Relaxed structures from a DFT study of the aqueous equilibrium [Mn(C2H3N3)(H2O)5]²⁺ ⇌ [Mn(C2H2N3)(H2O)5]⁺ + H⁺; ligand, in any protonation state: 1,2,4-triazole

They can include metastable forms and fragments. Learned potentials proposed many of the starting structures.

A dissolved species (2 C, 13 H, 1 Mn, 3 N and 5 O atoms, charge +2, sextet), relaxed in B3LYP-D4 in a continuum of water:
24
pbc="F F F"
Mn 0.749 0.52 0.143
C -2.467 -2.255 0.057
N -2.624 -1.876 -1.24
C -1.676 -0.941 -1.48
N -0.974 -0.759 -0.381
N -1.473 -1.589 0.593
H -3.085 -3 0.555
H -1.529 -0.433 -2.431
O 2.493 1.624 0.945
O 0.894 1.506 -1.831
O 2.18 -1.003 -0.629
O 0.553 -0.54 2.114
O -0.603 2.191 0.745
H 2.574 1.692 1.91
H -0.242 2.846 1.364
H 0.361 0.01 2.889
H 1.847 -1.911 -0.713
H 1.718 1.405 -2.334
H -3.319 -2.225 -1.901
H 3.029 -1.082 -0.164
H 0.662 2.447 -1.892
H -0.253 -1.089 1.963
H -1.467 1.94 1.111
H 2.649 2.521 0.607

A dissolved species (2 C, 15 H, 1 Mn, 3 N and 6 O atoms, charge +2, sextet), relaxed in B3LYP-D4 in a continuum of water:
27
pbc="F F F"
Mn -0.148 0.744 0.244
C -0.018 -3.228 -1.292
N 0.356 -3.567 -0.028
C 0.381 -2.416 0.682
N 0.039 -1.422 -0.111
N -0.213 -1.933 -1.36
H -0.132 -3.94 -2.107
H 0.642 -2.341 1.735
O -0.125 2.948 0.297
O -2.425 0.942 0.141
O 1.865 1.001 -1.093
O 1.713 0.798 1.596
O -0.904 0.313 2.383
O -0.887 0.625 -2.062
H 0.574 -4.503 0.316
H 0.733 3.389 0.189
H -0.734 3.413 -0.299
H -2.65 1.177 -0.774
H -2.877 1.592 0.702
H 1.852 1.796 -1.65
H 1.999 0.268 -1.715
H 2.428 1.049 0.989
H 1.751 1.436 2.327
H -1.833 0.48 2.603
H -0.396 0.635 3.143
H -0.279 1.08 -2.664
H -0.711 -0.337 -2.192

A dissolved species (2 C, 11 H, 1 Mn, 3 N and 4 O atoms, charge +2, sextet), relaxed in B3LYP-D4 in a continuum of water:
21
pbc="F F F"
Mn 0.836 0.558 0.003
C -2.403 -1.998 0.815
N -2.899 -1.562 -0.376
C -1.995 -0.687 -0.868
N -0.994 -0.593 -0.016
N -1.25 -1.423 1.05
H -2.907 -2.718 1.458
H -2.09 -0.154 -1.812
O 0.537 1.44 -1.971
O 0.728 2.504 0.897
O 1.105 -0.375 1.985
O 2.688 -0.285 -0.684
H -3.779 -1.84 -0.813
H 1.142 1.187 -2.687
H 0.43 2.403 -2.043
H 1.027 2.624 1.814
H 1.027 3.289 0.409
H 1.909 -0.892 2.153
H 0.349 -1.006 2.044
H 3.239 0.205 -1.317
H 3.3 -0.677 -0.04

A dissolved species (2 C, 13 H, 1 Mn, 3 N and 5 O atoms, charge +2, sextet), relaxed in B3LYP-D4 in a continuum of water:
24
pbc="F F F"
Mn -0.855 0.073 0.37
C 3.294 -0.405 -0.455
N 2.912 -0.582 -1.75
C 1.565 -0.459 -1.768
N 1.145 -0.219 -0.545
N 2.236 -0.184 0.288
H 4.326 -0.445 -0.112
H 0.945 -0.549 -2.658
O -2.795 0.391 1.39
O -0.761 2.3 0.251
O -1.865 -0.072 -1.599
O -1.187 -2.111 0.636
O 0.356 0.104 2.249
H 3.52 -0.77 -2.548
H -2.933 1.245 1.833
H -3.09 -0.283 2.024
H 0.118 2.689 0.393
H -1.089 2.702 -0.57
H -2.815 0.127 -1.618
H -1.481 0.428 -2.338
H -1.121 -2.46 1.54
H -2.005 -2.487 0.272
H 0.3 0.892 2.812
H 1.28 0.074 1.904

A dissolved species (2 C, 13 H, 1 Mn, 3 N and 5 O atoms, charge +2, sextet), relaxed in B3LYP-D4 in a continuum of water:
24
pbc="F F F"
Mn -0.43 0.702 0.539
C 0.711 -1.141 -1.91
N 1.564 -2.178 -2.073
C 2.036 -2.482 -0.833
N 1.501 -1.675 0.051
N 0.663 -0.828 -0.633
H 0.16 -0.656 -2.714
H 2.749 -3.278 -0.629
O 1.13 2.279 0.344
O -2.14 -0.661 0.995
O -1.472 2.137 1.863
O 0.751 -0.181 2.222
O -1.391 1.494 -1.297
H 1.805 -2.64 -2.95
H 1.212 -0.933 1.778
H 1.978 2.102 0.783
H 1.36 2.552 -0.559
H -1.928 -1.607 1.041
H -2.911 -0.601 0.407
H -2.433 2.05 1.974
H -1.309 3.084 1.722
H 0.249 -0.567 2.956
H -1.79 0.844 -1.899
H -2.065 2.182 -1.177

A dissolved species (2 C, 11 H, 1 Mn, 3 N and 4 O atoms, charge +2, sextet), relaxed in B3LYP-D4 in a continuum of water:
21
pbc="F F F"
Mn 0.821 0.597 0.052
C -2.386 -2.029 0.761
N -2.872 -1.576 -0.427
C -1.98 -0.671 -0.884
N -0.994 -0.577 -0.015
N -1.248 -1.436 1.028
H -2.884 -2.773 1.38
H -2.072 -0.118 -1.817
O 0.443 1.525 -1.889
O 0.823 2.544 0.946
O 1.068 -0.353 2.029
O 2.679 -0.243 -0.619
H -3.739 -1.861 -0.884
H 0.305 0.945 -2.656
H 1.042 2.226 -2.194
H 1.258 2.68 1.804
H 1.019 3.332 0.414
H 1.879 -0.855 2.207
H 0.324 -0.999 2.066
H 3.18 0.184 -1.333
H 3.335 -0.544 0.032

A dissolved species with 12 outer waters (2 C, 37 H, 1 Mn, 3 N and 17 O atoms, charge +2, sextet), relaxed in B3LYP-D4 in a continuum of water:
60
pbc="F F F"
Mn -0.106 0.811 -0.001
C -3.108 -2.274 -0.649
N -2.81 -2.021 -1.946
C -1.875 -1.044 -1.922
N -1.609 -0.716 -0.674
N -2.392 -1.499 0.138
H -3.834 -3.016 -0.32
H -1.42 -0.604 -2.806
O 1.281 2.499 0.263
O -0.486 1.807 -2.018
O 1.468 -0.497 -0.896
O 0.379 -0.159 1.972
O -1.652 2.067 0.96
H 1.606 2.737 1.162
H -1.281 2.597 1.705
H -0.159 0.17 2.738
H 1.27 -1.469 -0.849
H 0.324 1.657 -2.571
H -3.22 -2.478 -2.8
H 2.375 -0.379 -0.521
H -0.567 2.769 -1.933
H 0.198 -1.131 1.943
H -2.33 1.484 1.385
H 2.075 2.515 -0.323
O -3.243 0.227 2.252
H -2.953 -0.508 1.666
H -2.598 0.245 2.99
O 2.939 0.421 2.67
H 3.243 -0.113 3.419
H 2.016 0.114 2.468
O -1.965 -2.843 -6.201
H -1.478 -3.653 -6.42
H -1.278 -2.208 -5.944
O 0.899 -3.134 -0.675
H 0.236 -3.407 -1.328
H 0.424 -3.14 0.188
O -0.551 3.272 3.197
H -0.816 4.123 3.578
H 0.435 3.285 3.139
O 2.141 3.012 2.824
H 2.552 2.118 2.927
H 2.842 3.662 2.982
O -1.141 0.757 4.027
H -0.974 1.725 3.912
H -0.883 0.539 4.935
O 3.932 0.062 0.16
H 4.658 -0.578 0.11
H 3.711 0.162 1.12
O -3.807 -3.227 -4.193
H -4.639 -2.841 -4.507
H -3.163 -3.091 -4.931
O -0.416 -2.746 1.725
H -0.589 -3.34 2.471
H -1.293 -2.446 1.396
O 1.836 1.023 -3.199
H 1.735 0.289 -2.554
H 2.498 1.593 -2.752
O 3.505 2.305 -1.335
H 3.857 1.538 -0.823
H 4.202 2.977 -1.334

A dissolved species (2 C, 12 H, 1 Mn, 3 N and 5 O atoms, charge +1, sextet), relaxed in B3LYP-D4 in a continuum of water:
23
pbc="F F F"
Mn 0.424 -0.532 -0.173
C -1.816 2.755 1.135
N -1.788 3.24 -0.129
C -1.087 2.297 -0.781
N -0.706 1.297 0.02
N -1.181 1.595 1.268
H -2.307 3.256 1.971
H -0.844 2.324 -1.844
O 0.048 -0.63 2.061
O 0.835 -0.432 -2.355
O 2.39 0.502 0.13
O 1.567 -2.442 -0.004
O -1.388 -1.756 -0.684
H -0.523 0.192 2.107
H -0.508 -1.362 2.367
H 0.392 -1.082 -2.925
H 1.763 -0.424 -2.641
H 3.091 -0.009 0.564
H 2.344 1.342 0.616
H 1.484 -3.075 -0.735
H 1.42 -2.962 0.803
H -1.378 -2.689 -0.416
H -2.232 -1.404 -0.357

A dissolved species (2 C, 10 H, 1 Mn, 3 N and 4 O atoms, charge +1, sextet), relaxed in B3LYP-D4 in a continuum of water:
20
pbc="F F F"
Mn -0.579 -0.411 0.307
C 2.568 2.061 -0.787
N 2.506 1.527 -2.03
C 1.497 0.649 -1.916
N 0.967 0.639 -0.687
N 1.665 1.56 0.049
H 3.282 2.829 -0.487
H 1.132 0.007 -2.719
O -1.266 -1.541 -1.449
O -2.593 0.323 0.53
O -0.13 -2.223 1.387
O 0.103 0.785 2.059
H -0.556 -3.057 1.129
H -0.584 -1.922 -2.026
H -3.338 -0.2 0.19
H 0.795 1.328 1.581
H -0.136 -2.206 2.358
H -2.882 0.678 1.387
H -1.926 -2.242 -1.324
H -0.524 1.416 2.446

A dissolved species (2 C, 12 H, 1 Mn, 3 N and 5 O atoms, charge +1, sextet), relaxed in B3LYP-D4 in a continuum of water:
23
pbc="F F F"
Mn 0.096 0.663 0.019
C -0.626 -3.46 0.27
N -1.516 -3.331 -0.741
C -1.453 -2.016 -1.012
N -0.585 -1.373 -0.226
N -0.045 -2.313 0.61
H -0.397 -4.404 0.768
H -2.036 -1.509 -1.782
O 1.077 2.637 0.403
O -1.484 1.32 1.462
O 1.239 -0.277 1.733
O -1.224 1.524 -1.561
O 1.724 0.411 -1.501
H 2.026 2.7 0.208
H 0.976 2.992 1.301
H -1.867 2.203 1.336
H -1.245 1.276 2.402
H 2.206 -0.25 1.665
H 0.97 -1.224 1.547
H -0.848 1.535 -2.456
H -1.558 2.423 -1.413
H 2.056 -0.495 -1.612
H 2.516 0.967 -1.42

A dissolved species (2 C, 10 H, 1 Mn, 3 N and 4 O atoms, charge +1, sextet), relaxed in B3LYP-D4 in a continuum of water:
20
pbc="F F F"
Mn -0.04 0.055 1.323
C -0.129 1.145 -2.775
N -1.067 0.168 -2.897
C -1.223 -0.365 -1.664
N -0.417 0.257 -0.829
N 0.276 1.214 -1.531
H 0.219 1.765 -3.6
H -1.906 -1.175 -1.418
O 1.77 -1.056 1.896
O -1.171 0.75 2.79
O -1.098 -1.933 1.26
O 1.353 1.806 0.903
H -0.675 -2.649 0.76
H -0.977 1.648 3.095
H 2.296 1.672 1.083
H 1.77 -2.017 1.752
H 2.622 -0.739 1.555
H -1.558 -0.109 -3.749
H -1.315 -2.318 2.124
H 1.269 1.884 -0.077

A dissolved species (2 C, 12 H, 1 Mn, 3 N and 5 O atoms, charge +1, sextet), relaxed in B3LYP-D4 in a continuum of water:
23
pbc="F F F"
Mn 0.28 -1.068 -0.001
C -0.943 3.052 -0.255
N -1.877 2.597 -1.133
C -1.685 1.26 -1.23
N -0.684 0.916 -0.449
N -0.213 2.049 0.169
H -0.837 4.096 0.036
H -2.271 0.591 -1.856
O 1.612 -2.731 0.814
O 1.624 0.344 1.261
O 1.931 -0.759 -1.544
O -0.931 -2.19 -1.161
O -0.895 -1.298 1.952
H 2.468 0.043 -1.435
H 1.624 0.183 2.217
H -0.721 -3.132 -1.216
H -0.931 -0.502 2.506
H 1.51 -2.915 1.761
H 1.154 1.202 1.133
H 2.564 -2.591 0.686
H -2.581 3.15 -1.622
H -1.821 -1.562 1.831
H 1.623 -0.736 -2.464

A dissolved species (2 C, 12 H, 1 Mn, 3 N and 5 O atoms, charge +1, sextet), relaxed in B3LYP-D4 in a continuum of water:
23
pbc="F F F"
Mn -0.117 -0.796 -0.753
C 0.058 2.266 2.27
N -1.072 1.684 2.755
C -1.344 0.643 1.932
N -0.426 0.593 0.991
N 0.462 1.619 1.203
H 0.535 3.137 2.715
H -2.188 -0.033 2.044
O 1.499 -1.987 0.343
O -1.674 -2.013 -0.343
O 0.66 -1.844 -2.624
O -1.188 0.588 -2.216
O 1.616 0.72 -1.108
H -1.841 -2.72 -0.98
H -0.824 1.486 -2.275
H 1.151 -2.638 0.974
H 2.508 0.342 -1.077
H 0.74 -1.283 -3.412
H 1.532 1.276 -0.297
H 1.529 -2.267 -2.526
H -2.136 0.708 -2.046
H 2.128 -1.452 0.853
H -1.608 1.971 3.575

A dissolved species with 12 outer waters (2 C, 36 H, 1 Mn, 3 N and 17 O atoms, charge +1, sextet), relaxed in B3LYP-D4 in a continuum of water:
59
pbc="F F F"
Mn -0.647 0.838 -0.081
C -2.679 3.598 2.4
N -2.831 4.391 1.319
C -2.26 3.657 0.343
N -1.789 2.492 0.784
N -2.059 2.448 2.128
H -3.023 3.854 3.403
H -2.182 3.965 -0.7
O -0.664 0.12 2.117
O -0.598 1.327 -2.243
O 1.173 2.077 0.148
O 0.517 -1.03 -0.486
O -2.61 -0.271 -0.445
H -1.199 0.876 2.473
H -1.201 -0.695 2.282
H -1.493 1.201 -2.64
H 0 0.689 -2.701
H 2.067 1.705 -0.044
H 1.216 2.455 1.059
H 0.83 -1.004 -1.426
H 1.322 -1.141 0.079
H -2.414 -1.239 -0.425
H -3.205 -0.109 0.33
O 3.61 0.928 -0.397
H 4.38 1.372 -0.01
H 3.453 0.124 0.159
O -1.853 -5.005 -1.698
H -1.058 -5.561 -1.729
H -2.03 -4.784 -2.627
O 1.759 0.224 3.243
H 0.827 0.097 2.92
H 1.789 -0.162 4.131
O -3.989 0.12 1.903
H -3.453 0.886 2.188
H -3.516 -0.658 2.267
O -2.264 -2.06 2.411
H -2.113 -2.722 3.102
H -2.058 -2.498 1.548
O 5.496 -1.7 -3.656
H 5.268 -2.533 -3.213
H 6.401 -1.509 -3.36
O 3.672 0.333 -3.094
H 3.739 0.544 -2.133
H 4.333 -0.378 -3.255
O 1.033 2.933 2.774
H 0.063 2.864 2.838
H 1.359 2.073 3.115
O 2.739 -1.143 1.108
H 2.482 -0.728 1.972
H 3.204 -1.965 1.321
O -1.593 -2.767 -0.115
H -1.648 -3.563 -0.694
H -0.725 -2.335 -0.284
O 1.168 -0.596 -3.083
H 1.018 -1.231 -3.799
H 2.116 -0.288 -3.166
O -3.24 0.883 -2.84
H -3.182 0.373 -1.996
H -3.459 0.229 -3.521
